Relaxed structures from a DFT study of Te(SiMe3)2 adsorbed on hydroxylated α-Al2O3(0001), with 15.3 bridging OH per nm²

They can include metastable forms and reference structures, such as a clean host or a free molecule. Learned potentials proposed many of the starting structures, and made any amorphous part.

The free adsorbate (C6H18Si2Te), relaxed in r2SCAN+rVV10:
27
C6H18Si2Te
Te 1.249 -0.345 1.472
C -2.222 0.272 0.526
Si -0.785 1.136 1.358
C -0.395 2.727 0.457
C -1.218 1.512 3.136
H -2.025 0.066 -0.527
H -2.455 -0.673 1.018
H -3.109 0.911 0.577
H -1.274 3.379 0.45
H -0.1 2.548 -0.577
H 0.42 3.261 0.948
H -0.385 1.989 3.655
H -1.479 0.604 3.682
H -2.073 2.192 3.178
C -0.106 -2.583 -1.044
Si 1.191 -1.247 -0.878
C 0.87 0.106 -2.131
C 2.886 -1.982 -1.163
H -1.109 -2.203 -0.846
H 0.085 -3.398 -0.344
H -0.094 -2.994 -2.058
H -0.125 0.539 -2.023
H 1.602 0.91 -2.041
H 0.942 -0.309 -3.141
H 3.113 -2.754 -0.426
H 2.933 -2.441 -2.155
H 3.664 -1.22 -1.103

A slab (Al49C6H39O84Si2Te), relaxed in r2SCAN+rVV10 with the first 35 atoms held:
181
Lattice="12.5758 0 0 -6.2879 10.891 0 0 0 31" pbc="T T F"
Al 0.001 0 5
Al 8.085 1.556 5
Al 3.594 3.112 5
Al -0.897 4.668 5
Al 7.187 6.224 5
Al 2.696 7.78 5
Al -1.796 9.335 5
O 11.002 0.59 5.137
O 1.299 1.069 5.137
O 3.871 1.453 5.137
O 6.511 2.146 5.137
O 9.383 2.625 5.137
O -0.621 3.009 5.137
O 2.019 3.702 5.137
O 4.892 4.181 5.137
O 7.464 4.565 5.137
O -2.472 5.258 5.137
O 0.401 5.737 5.137
O 2.972 6.121 5.137
O 5.612 6.814 5.137
O -4.091 7.293 5.137
O -1.519 7.677 5.137
O 1.121 8.369 5.137
O 3.994 8.848 5.137
O 6.565 9.233 5.137
O -3.37 9.925 5.137
O -0.498 10.404 5.137
O 2.074 10.789 5.137
Al 5.391 1.038 6.002
Al 0.899 2.594 6.002
Al 8.984 4.149 6.002
Al 4.492 5.705 6.002
Al 0.001 7.261 6.002
Al -4.49 8.817 6.002
Al 3.594 10.373 6.002
Al 2.696 0.519 6.281
Al 10.78 2.075 6.28
Al 6.288 3.631 6.281
Al 1.798 5.186 6.281
Al -2.694 6.742 6.28
Al 5.39 8.298 6.281
Al 0.899 9.854 6.28
O 4.275 0.066 7.28
O 6.789 0.56 7.278
O 9.597 0.933 7.278
O -0.217 1.621 7.28
O 2.297 2.115 7.278
O 5.105 2.489 7.28
O 7.868 3.178 7.28
O 10.382 3.671 7.278
O 0.615 4.045 7.279
O 3.377 4.733 7.282
O 5.89 5.227 7.279
O 8.7 5.601 7.28
O -1.114 6.288 7.28
O 1.399 6.782 7.279
O 4.208 7.156 7.28
O 6.97 7.844 7.28
O -3.092 8.338 7.277
O -0.282 8.712 7.278
O 2.478 9.401 7.28
O 4.991 9.895 7.277
O -4.775 10.267 7.278
Al 8.085 1.556 8.149
Al -1.795 9.333 8.149
Al -6.287 10.89 8.149
Al 3.593 3.11 8.155
Al -0.896 4.665 8.152
Al 7.187 6.222 8.15
Al 2.697 7.778 8.151
Al 5.385 1.039 8.613
Al 0.896 2.592 8.613
Al 8.98 4.151 8.611
Al 4.489 5.704 8.612
Al 0 7.261 8.611
Al -4.493 8.819 8.61
Al 3.59 10.374 8.61
O 8.36 0.121 9.463
O 11.183 0.479 9.468
O 1.111 0.96 9.462
O 3.866 1.675 9.467
O 6.693 2.035 9.468
O 9.195 2.522 9.465
O -0.623 3.232 9.464
O 2.203 3.589 9.468
O 4.704 4.076 9.47
O 7.461 4.79 9.464
O -2.287 5.145 9.469
O 0.214 5.632 9.468
O 2.971 6.344 9.465
O 5.797 6.702 9.469
O 8.299 7.19 9.466
O -1.519 7.898 9.46
O 1.307 8.256 9.468
O 3.805 8.744 9.465
O 6.559 9.453 9.457
O -3.185 9.811 9.467
O -0.682 10.299 9.463
Al 2.692 0.512 10.398
Al 10.778 2.073 10.387
Al 6.287 3.632 10.389
Al 1.799 5.183 10.386
Al -2.692 6.742 10.383
Al 5.387 8.298 10.382
Al 0.902 9.853 10.385
Al 12.559 0.018 10.716
Al 8.058 1.577 10.719
Al 3.568 3.124 10.729
Al -0.919 4.687 10.724
Al 7.167 6.247 10.721
Al 2.674 7.799 10.724
Al -1.812 9.355 10.716
O 6.936 0.443 11.609
H 4.819 0.607 11.649
O 9.596 1.109 11.573
O -0.421 1.54 11.623
O 2.432 1.997 11.599
H 0.34 2.147 11.646
O 5.114 2.656 11.569
O 7.661 3.099 11.629
O -2.042 3.554 11.616
H 8.414 3.714 11.647
O 0.622 4.212 11.569
O 3.17 4.651 11.632
O 6.043 5.118 11.616
O 8.708 5.769 11.564
O -1.318 6.209 11.633
O 1.553 6.665 11.616
H -0.561 6.821 11.646
O 4.217 7.325 11.567
O 6.77 7.777 11.626
O -2.928 8.221 11.613
H 7.51 8.411 11.617
O -0.269 8.874 11.558
O 2.276 9.322 11.633
O 5.134 9.785 11.601
O -4.77 10.427 11.559
O -2.214 10.873 11.627
H 3.927 5.261 11.651
H 3.029 9.936 11.652
H 7.332 0.154 12.435
H -1.638 3.263 12.437
H 6.444 4.825 12.438
H 1.963 6.368 12.432
H -2.502 7.91 12.416
H 5.519 9.508 12.435
H 9.719 1.41 12.474
H 2.73 1.718 12.469
H 5.274 2.902 12.479
H 0.793 4.465 12.475
H 8.874 6.019 12.473
H 4.385 7.579 12.475
H -0.096 9.115 12.468
H -4.626 10.64 12.488
H 11.25 0.751 13.673
H -4.356 7.666 13.732
H -1.737 9.801 13.753
H 5.898 8.279 13.95
H -3.164 6.67 14.607
H 4.241 8.461 14.58
H 9.849 0.331 14.693
C 10.903 0.627 14.703
C -3.946 7.432 14.717
H -0.924 8.498 14.667
C -1.564 9.383 14.748
C 5.305 8.517 14.837
Te 1.714 0.131 15.213
H 10.988 1.589 15.214
H 7.831 6.999 15.321
H -1.035 10.133 15.341
Si -3.194 8.931 15.546
H 5.506 7.736 15.574
Si 5.634 10.214 15.569
C -2.97 8.573 17.367
C 5.235 10.161 17.394
H -2.32 7.703 17.501
H 4.193 9.862 17.542
H -3.925 8.354 17.848
H 11.668 0.246 17.86
H -2.52 9.419 17.887
H 5.868 9.442 17.918

A slab (Al49C6H39O84Si2Te), relaxed in r2SCAN+rVV10 with the first 35 atoms held:
181
Lattice="12.5758 0 0 -6.2879 10.891 0 0 0 31" pbc="T T F"
Al 0.001 0 5
Al 8.085 1.556 5
Al 3.594 3.112 5
Al -0.897 4.668 5
Al 7.187 6.224 5
Al 2.696 7.78 5
Al -1.796 9.335 5
O 11.002 0.59 5.137
O 1.299 1.069 5.137
O 3.871 1.453 5.137
O 6.511 2.146 5.137
O 9.383 2.625 5.137
O -0.621 3.009 5.137
O 2.019 3.702 5.137
O 4.892 4.181 5.137
O 7.464 4.565 5.137
O -2.472 5.258 5.137
O 0.401 5.737 5.137
O 2.972 6.121 5.137
O 5.612 6.814 5.137
O -4.091 7.293 5.137
O -1.519 7.677 5.137
O 1.121 8.369 5.137
O 3.994 8.848 5.137
O 6.565 9.233 5.137
O -3.37 9.925 5.137
O -0.498 10.404 5.137
O 2.074 10.789 5.137
Al 5.391 1.038 6.002
Al 0.899 2.594 6.002
Al 8.984 4.149 6.002
Al 4.492 5.705 6.002
Al 0.001 7.261 6.002
Al -4.49 8.817 6.002
Al 3.594 10.373 6.002
Al 2.696 0.519 6.281
Al 10.78 2.075 6.28
Al 6.289 3.631 6.28
Al 1.797 5.187 6.28
Al -2.694 6.743 6.28
Al 5.39 8.298 6.28
Al 0.899 9.854 6.281
O 4.275 0.065 7.282
O 6.788 0.559 7.278
O 9.598 0.933 7.279
O -0.216 1.621 7.28
O 2.298 2.115 7.278
O 5.107 2.489 7.279
O 7.868 3.176 7.28
O 10.382 3.67 7.276
O 0.615 4.044 7.278
O 3.377 4.733 7.281
O 5.89 5.227 7.276
O 8.7 5.6 7.277
O -1.114 6.289 7.28
O 1.399 6.783 7.278
O 4.207 7.157 7.279
O 6.97 7.845 7.279
O -3.092 8.339 7.278
O -0.283 8.712 7.28
O 2.479 9.401 7.281
O 4.992 9.894 7.278
O -4.774 10.268 7.279
Al 8.086 1.554 8.15
Al -0.898 4.666 8.147
Al 7.187 6.222 8.149
Al -6.286 10.89 8.149
Al 3.595 3.11 8.151
Al 2.696 7.778 8.151
Al -1.795 9.334 8.152
Al 5.387 1.037 8.612
Al 0.897 2.594 8.61
Al 8.979 4.151 8.609
Al 4.489 5.706 8.611
Al -0.003 7.262 8.61
Al -4.494 8.817 8.611
Al 3.591 10.373 8.611
O 8.36 0.121 9.463
O 11.186 0.478 9.467
O 1.113 0.966 9.467
O 3.869 1.676 9.466
O 6.694 2.033 9.47
O 9.196 2.521 9.464
O -0.623 3.231 9.459
O 2.205 3.588 9.467
O 4.705 4.076 9.466
O 7.458 4.786 9.457
O -2.286 5.143 9.464
O 0.215 5.631 9.463
O 2.97 6.344 9.463
O 5.796 6.702 9.465
O 8.297 7.186 9.459
O -1.522 7.898 9.465
O 1.305 8.257 9.468
O 3.807 8.744 9.467
O 6.564 9.457 9.464
O -3.189 9.811 9.473
O -0.685 10.299 9.466
Al 2.696 0.516 10.389
Al 10.78 2.074 10.382
Al 6.288 3.631 10.387
Al 1.8 5.185 10.384
Al -2.699 6.736 10.386
Al 5.392 8.296 10.386
Al 0.9 9.854 10.384
Al 12.552 0.019 10.718
Al 8.063 1.579 10.721
Al 3.572 3.132 10.722
Al -0.917 4.685 10.714
Al 7.167 6.243 10.719
Al 2.673 7.8 10.724
Al -1.818 9.348 10.726
O 6.942 0.446 11.614
O 9.605 1.101 11.566
O -0.422 1.542 11.629
O 2.453 1.998 11.619
H 0.33 2.159 11.641
O 5.114 2.657 11.572
O 7.668 3.106 11.623
O -2.038 3.554 11.608
H 8.408 3.739 11.618
O 0.627 4.206 11.556
O 3.171 4.654 11.628
O 6.039 5.113 11.608
H 3.925 5.269 11.648
O 8.709 5.764 11.55
O -1.31 6.21 11.623
O 1.545 6.666 11.61
H -0.554 6.824 11.62
O 4.214 7.322 11.566
O 6.762 7.765 11.623
O -2.948 8.218 11.604
O -0.272 8.88 11.564
O 2.272 9.322 11.629
O 5.142 9.778 11.611
H 3.029 9.933 11.649
O -4.775 10.445 11.581
O -2.216 10.873 11.63
H 4.828 0.595 11.65
H 7.52 8.372 11.658
H 7.349 0.153 12.433
H 2.871 1.706 12.433
H -1.629 3.251 12.422
H 6.432 4.856 12.446
H 1.935 6.378 12.439
H -2.611 7.891 12.442
H 5.548 9.484 12.43
H 9.774 1.352 12.473
H 5.277 2.939 12.472
H 0.801 4.433 12.468
H 8.832 5.994 12.479
H 4.393 7.566 12.473
H -0.101 9.132 12.47
H -4.657 10.774 12.473
H -0.998 5.052 13.682
H -3.286 9.682 13.732
H 8.851 3.016 13.818
H -0.818 7.629 13.918
H -0.437 3.538 14.446
C -0.863 4.531 14.634
C -3.366 9.742 14.82
C 9.131 2.88 14.867
C -0.809 8.054 14.924
H -0.311 9.03 14.89
H 9.745 1.976 14.955
Te 8.543 6.312 15.12
H -4.422 9.802 15.094
H -2.876 10.668 15.138
H -0.142 5.091 15.233
H 8.211 2.713 15.431
Si -2.494 4.346 15.534
H -0.202 7.4 15.551
Si -2.528 8.281 15.63
C -2.182 4.135 17.365
H -1.567 3.247 17.542
C -2.415 8.533 17.479
H -1.783 9.398 17.702
H -1.65 4.995 17.778
H 9.461 4.021 17.919
H -3.401 8.711 17.912
H -1.984 7.663 17.977

A slab (Al49C6H39O84Si2Te), relaxed in r2SCAN+rVV10 with the first 35 atoms held:
181
Lattice="12.5758 0 0 -6.2879 10.891 0 0 0 31" pbc="T T F"
Al 0.001 0 5
Al 8.085 1.556 5
Al 3.594 3.112 5
Al -0.897 4.668 5
Al 7.187 6.224 5
Al 2.696 7.78 5
Al -1.796 9.335 5
O 11.002 0.59 5.137
O 1.299 1.069 5.137
O 3.871 1.453 5.137
O 6.511 2.146 5.137
O 9.383 2.625 5.137
O -0.621 3.009 5.137
O 2.019 3.702 5.137
O 4.892 4.181 5.137
O 7.464 4.565 5.137
O -2.472 5.258 5.137
O 0.401 5.737 5.137
O 2.972 6.121 5.137
O 5.612 6.814 5.137
O -4.091 7.293 5.137
O -1.519 7.677 5.137
O 1.121 8.369 5.137
O 3.994 8.848 5.137
O 6.565 9.233 5.137
O -3.37 9.925 5.137
O -0.498 10.404 5.137
O 2.074 10.789 5.137
Al 5.391 1.038 6.002
Al 0.899 2.594 6.002
Al 8.984 4.149 6.002
Al 4.492 5.705 6.002
Al 0.001 7.261 6.002
Al -4.49 8.817 6.002
Al 3.594 10.373 6.002
Al 2.696 0.519 6.281
Al 10.78 2.075 6.281
Al 6.289 3.631 6.281
Al 1.797 5.187 6.281
Al -2.694 6.742 6.282
Al 5.391 8.298 6.282
Al 0.899 9.854 6.28
O 4.275 0.065 7.28
O 6.789 0.559 7.277
O 9.598 0.933 7.279
O -0.216 1.621 7.281
O 2.296 2.115 7.277
O 5.106 2.489 7.278
O 7.868 3.177 7.28
O 10.382 3.671 7.278
O 0.614 4.045 7.279
O 3.377 4.734 7.28
O 5.891 5.228 7.279
O 8.699 5.601 7.28
O -1.114 6.289 7.281
O 1.399 6.783 7.279
O 4.209 7.157 7.28
O 6.97 7.845 7.283
O -3.093 8.338 7.279
O -0.283 8.712 7.279
O 2.479 9.4 7.28
O 4.993 9.895 7.279
O -4.775 10.268 7.28
Al 8.085 1.554 8.148
Al 2.697 7.778 8.15
Al 0.002 -0.001 8.152
Al 3.593 3.11 8.15
Al -0.897 4.666 8.152
Al 7.188 6.222 8.154
Al -1.796 9.334 8.151
Al 5.385 1.039 8.61
Al 0.896 2.595 8.612
Al 8.98 4.15 8.612
Al 4.489 5.705 8.612
Al -0.003 7.261 8.611
Al -4.494 8.817 8.613
Al 3.592 10.374 8.61
O 8.36 0.119 9.46
O 11.188 0.477 9.468
O 1.112 0.965 9.467
O 3.864 1.674 9.457
O 6.697 2.032 9.466
O 9.198 2.52 9.465
O -0.623 3.233 9.464
O 2.203 3.591 9.466
O 4.704 4.075 9.461
O 7.461 4.787 9.465
O -2.288 5.145 9.47
O 0.214 5.633 9.468
O 2.971 6.346 9.464
O 5.794 6.7 9.475
O 8.297 7.188 9.469
O -1.522 7.9 9.464
O 1.305 8.258 9.467
O 3.807 8.746 9.467
O 6.564 9.455 9.467
O -3.187 9.812 9.471
O -0.685 10.3 9.465
Al 2.696 0.519 10.39
Al 10.783 2.073 10.386
Al 6.283 3.625 10.387
Al 1.798 5.184 10.387
Al -2.693 6.742 10.388
Al 5.391 8.297 10.39
Al 0.898 9.853 10.383
Al 12.556 0.021 10.724
Al 8.066 1.573 10.716
Al 3.573 3.13 10.721
Al -0.92 4.688 10.725
Al 7.165 6.24 10.728
Al 2.67 7.8 10.719
Al -1.817 9.357 10.723
O 5.117 2.653 11.549
O 6.944 0.442 11.611
H 4.816 0.623 11.628
O 9.609 1.096 11.558
O -0.421 1.543 11.629
O 2.447 2.001 11.61
H 0.332 2.158 11.649
O 7.673 3.1 11.625
O -2.047 3.555 11.612
H 8.431 3.711 11.624
O 0.622 4.21 11.567
O 3.169 4.653 11.625
O 6.036 5.106 11.608
O 8.71 5.767 11.566
O -1.32 6.21 11.631
O 1.549 6.667 11.613
O 4.208 7.337 11.579
O 6.765 7.762 11.635
O -2.939 8.225 11.616
O -0.274 8.878 11.564
O 2.273 9.322 11.631
O 5.147 9.779 11.619
H 3.026 9.937 11.644
O -4.768 10.437 11.574
O -2.213 10.882 11.626
H 3.926 5.261 11.653
H -0.565 6.822 11.65
H 7.52 8.374 11.655
H 7.356 0.136 12.423
H -1.657 3.266 12.44
H 6.403 4.776 12.431
H 1.957 6.375 12.432
H -2.535 7.934 12.437
H 5.565 9.486 12.434
H 9.779 1.332 12.47
H 2.836 1.751 12.452
H 5.234 2.854 12.485
H 0.8 4.455 12.474
H 8.88 6.012 12.474
H 4.33 7.668 12.469
H -0.104 9.12 12.473
H -4.604 10.72 12.473
H 7.951 1.968 13.687
H 5.134 6.195 13.682
H -0.95 10.668 13.819
H 7.922 4.487 13.942
H 8.653 0.523 14.465
C 8.13 1.47 14.643
H 8.248 5.994 14.826
C 5.151 6.38 14.758
H 0.12 9.653 14.824
C -0.589 10.488 14.835
C 7.869 4.97 14.92
H 5.618 7.355 14.929
H 4.122 6.419 15.122
H 8.788 2.104 15.24
Te 4.813 2.939 15.171
H -1.448 10.19 15.441
Si 6.527 1.119 15.542
H 8.542 4.43 15.588
Si 6.133 5.047 15.621
C 6.866 0.892 17.366
H 7.564 0.063 17.518
C 6.225 5.371 17.459
H 6.763 6.305 17.651
H 7.314 1.789 17.8
H 5.951 0.674 17.919
H 5.228 5.456 17.895
H 6.75 4.567 17.979

A slab (Al49C6H39O84Si2Te), relaxed in r2SCAN+rVV10 with the first 35 atoms held:
181
Lattice="12.5758 0 0 -6.2879 10.891 0 0 0 31" pbc="T T F"
Al 0.001 0 5
Al 8.085 1.556 5
Al 3.594 3.112 5
Al -0.897 4.668 5
Al 7.187 6.224 5
Al 2.696 7.78 5
Al -1.796 9.335 5
O 11.002 0.59 5.137
O 1.299 1.069 5.137
O 3.871 1.453 5.137
O 6.511 2.146 5.137
O 9.383 2.625 5.137
O -0.621 3.009 5.137
O 2.019 3.702 5.137
O 4.892 4.181 5.137
O 7.464 4.565 5.137
O -2.472 5.258 5.137
O 0.401 5.737 5.137
O 2.972 6.121 5.137
O 5.612 6.814 5.137
O -4.091 7.293 5.137
O -1.519 7.677 5.137
O 1.121 8.369 5.137
O 3.994 8.848 5.137
O 6.565 9.233 5.137
O -3.37 9.925 5.137
O -0.498 10.404 5.137
O 2.074 10.789 5.137
Al 5.391 1.038 6.002
Al 0.899 2.594 6.002
Al 8.984 4.149 6.002
Al 4.492 5.705 6.002
Al 0.001 7.261 6.002
Al -4.49 8.817 6.002
Al 3.594 10.373 6.002
Al 2.696 0.519 6.281
Al 10.78 2.075 6.281
Al 6.289 3.631 6.281
Al 1.797 5.187 6.281
Al -2.694 6.743 6.281
Al 5.391 8.299 6.281
Al 0.899 9.854 6.281
O 4.275 0.066 7.279
O 6.789 0.56 7.278
O 9.598 0.933 7.28
O -0.216 1.622 7.281
O 2.297 2.116 7.279
O 5.107 2.489 7.279
O 7.868 3.177 7.282
O 10.382 3.671 7.279
O 0.615 4.045 7.279
O 3.377 4.733 7.28
O 5.891 5.227 7.278
O 8.7 5.6 7.28
O -1.114 6.288 7.28
O 1.399 6.782 7.277
O 4.208 7.156 7.278
O 6.97 7.845 7.281
O -3.093 8.339 7.277
O -0.283 8.712 7.278
O 2.479 9.401 7.28
O 4.992 9.895 7.278
O -4.775 10.268 7.279
Al 2.696 7.778 8.148
Al 8.086 1.555 8.152
Al 3.595 3.111 8.151
Al -0.897 4.667 8.151
Al 7.188 6.222 8.152
Al -1.796 9.334 8.15
Al -6.287 10.89 8.152
Al 5.387 1.038 8.612
Al 0.896 2.594 8.612
Al 8.98 4.15 8.613
Al 4.49 5.706 8.611
Al -0.003 7.263 8.61
Al -4.493 8.818 8.612
Al 3.591 10.374 8.611
O 8.359 0.12 9.465
O 11.186 0.478 9.469
O 1.112 0.965 9.467
O 3.869 1.679 9.464
O 6.693 2.033 9.472
O 9.197 2.52 9.467
O -0.622 3.234 9.465
O 2.202 3.591 9.469
O 4.706 4.078 9.468
O 7.463 4.788 9.467
O -2.289 5.145 9.47
O 0.214 5.633 9.466
O 2.971 6.343 9.461
O 5.798 6.7 9.468
O 8.298 7.188 9.467
O -1.524 7.898 9.459
O 1.306 8.256 9.466
O 3.809 8.743 9.464
O 6.563 9.456 9.464
O -3.187 9.813 9.466
O -0.686 10.298 9.459
Al 2.697 0.517 10.386
Al 10.782 2.075 10.385
Al 6.289 3.628 10.389
Al 1.797 5.186 10.385
Al -2.695 6.743 10.388
Al 5.393 8.297 10.386
Al 0.894 9.849 10.389
Al 12.554 0.021 10.726
Al 8.064 1.569 10.725
Al 3.569 3.131 10.721
Al -0.919 4.691 10.723
Al 7.165 6.244 10.723
Al 2.677 7.799 10.715
Al -1.816 9.355 10.721
O 6.93 0.443 11.601
O 9.609 1.102 11.566
O -0.422 1.543 11.631
O 2.446 2 11.612
O 5.108 2.664 11.58
O 7.666 3.095 11.628
O -2.041 3.558 11.616
O 0.622 4.216 11.571
O 3.172 4.655 11.631
O 6.045 5.11 11.618
H 3.926 5.27 11.643
O 8.707 5.768 11.572
O -1.316 6.218 11.625
O 1.557 6.668 11.613
H -0.575 6.849 11.624
O 4.22 7.319 11.558
O 6.765 7.765 11.629
O -2.944 8.225 11.609
H 7.518 8.38 11.649
O -0.275 8.878 11.558
O 2.282 9.325 11.622
O 5.139 9.779 11.612
H 3.034 9.941 11.625
O -4.768 10.434 11.567
O -2.221 10.877 11.623
H 4.825 0.594 11.658
H 0.335 2.154 11.652
H 8.421 3.708 11.651
H 2.849 1.706 12.432
H -1.631 3.265 12.433
H 6.452 4.821 12.438
H 1.972 6.366 12.425
H -2.551 7.965 12.446
H 5.529 9.49 12.44
H 7.242 0.125 12.453
H 9.778 1.362 12.47
H 5.234 2.973 12.477
H 0.783 4.483 12.476
H 8.871 6.048 12.473
H 4.392 7.55 12.47
H -0.15 9.13 12.481
H -4.589 10.677 12.474
H 6.799 2.095 13.73
H 2.615 8.241 13.667
H -0.117 6.292 13.865
H 2.901 10.808 13.98
H 3.178 6.758 14.489
C 2.762 7.762 14.639
C 6.682 2.138 14.816
H 9.712 1.343 14.904
C 0.154 6.17 14.917
C 9.194 0.379 14.97
H 0.748 5.254 15.023
H 5.62 2.212 15.06
Te -0.361 9.615 15.124
H 7.175 3.052 15.165
H 3.494 8.343 15.202
H -0.769 6.034 15.485
Si 7.469 0.659 15.644
Si 1.14 7.624 15.559
H 3.492 10.63 15.631
C 1.462 7.435 17.392
C 7.556 0.919 17.494
H 2.057 6.535 17.576
H 8.206 1.768 17.723
H 2.017 8.288 17.787
H 6.568 1.124 17.909
H 7.956 0.04 18.003
H 0.531 7.35 17.954
